Relaxed structures: R-3 ZnPdF6(01-12) on Fm-3m Li2O(111)

2 cells of ZnPdF6(01-12) on 6 of Li2O(111), with [01-1-1] along [1-21]; the film is strained by +4.6% and −0.5% in the plane and −0.4% along its normal. The learned potential PET-MAD placed the film on the substrate, for up to three pairs of terminations. DFT then relaxed up to 6 Å on each side of the interface, with the rest of the substrate held and the rest of the film rigid, and the same atoms of each slab alone.

The strained slab of R-3 ZnPdF6(01-12) alone (72 F, 12 Pd and 12 Zn atoms), relaxed in r2SCAN+rVV10:
96
Lattice="0 5.5906 0 -9.6832 0 0 0 0 34.56" pbc="T T F"
F -2.282 2.249 6.527
F -7.122 2.25 6.527
F -8.705 4.061 7.729
F -3.865 4.06 7.728
F -9.3 1.311 7.754
F -4.46 1.311 7.755
Pd -7.798 2.425 8.251
Pd -2.957 2.425 8.25
Zn -5.3 5.237 8.437
Zn -0.458 5.237 8.436
F -6.908 0.771 8.74
F -2.066 0.771 8.74
F -6.296 3.546 8.73
F -1.454 3.546 8.729
F -8.505 2.631 10.077
F -3.663 2.632 10.077
F -9.367 5.419 10.213
F -4.526 5.419 10.213
F -6.16 1.702 11.398
F -1.318 1.702 11.398
F -6.845 4.597 11.371
F -2.004 4.597 11.371
Pd -5.328 0.049 11.941
Pd -0.487 0.049 11.941
Zn -7.767 2.841 11.897
Zn -2.926 2.841 11.897
F -8.644 1.082 12.476
F -3.802 1.082 12.476
F -9.363 3.969 12.452
F -4.522 3.969 12.452
F -6.089 0.289 13.681
F -1.247 0.289 13.681
F -7.004 3.088 13.744
F -2.163 3.088 13.744
F -9.291 2.293 14.946
F -4.45 2.293 14.946
F -8.573 5 14.968
F -3.732 5 14.968
Zn -5.338 0.531 15.499
Zn -0.496 0.531 15.499
Pd -7.759 3.328 15.496
Pd -2.917 3.328 15.496
F -6.942 1.655 16.022
F -2.101 1.655 16.022
F -6.223 4.359 16.046
F -1.381 4.359 16.046
F -9.425 0.774 17.313
F -4.584 0.774 17.313
F -8.509 3.566 17.25
F -3.668 3.566 17.25
F -6.153 2.686 18.538
F -1.311 2.686 18.538
F -6.87 5.57 18.516
F -2.029 5.57 18.516
Pd -5.338 1.014 19.066
Pd -0.496 1.014 19.066
Zn -7.758 3.808 19.068
Zn -2.917 3.808 19.068
F -8.644 2.045 19.616
F -3.802 2.045 19.616
F -9.363 4.932 19.591
F -4.522 4.932 19.591
F -6.089 1.252 20.82
F -1.247 1.252 20.82
F -7.004 4.051 20.883
F -2.163 4.051 20.883
F -8.573 0.372 22.108
F -3.732 0.372 22.108
F -9.291 3.256 22.085
F -4.45 3.256 22.085
Pd -7.764 4.292 22.626
Pd -2.923 4.292 22.626
Zn -5.322 1.498 22.667
Zn -0.48 1.498 22.667
F -6.931 2.634 23.171
F -2.089 2.634 23.171
F -6.249 5.345 23.203
F -1.408 5.345 23.203
F -8.573 4.516 24.356
F -3.731 4.516 24.356
F -9.426 1.713 24.495
F -4.585 1.713 24.495
F -6.801 0.775 25.826
F -1.96 0.775 25.826
F -6.199 3.568 25.824
F -1.357 3.568 25.824
Zn -7.807 4.684 26.14
Zn -2.966 4.684 26.14
Pd -5.313 1.91 26.322
Pd -0.471 1.91 26.322
F -9.239 0.271 26.844
F -4.397 0.271 26.844
F -8.658 3.036 26.834
F -3.816 3.036 26.834
F -6.012 2.072 28.035
F -1.17 2.072 28.035
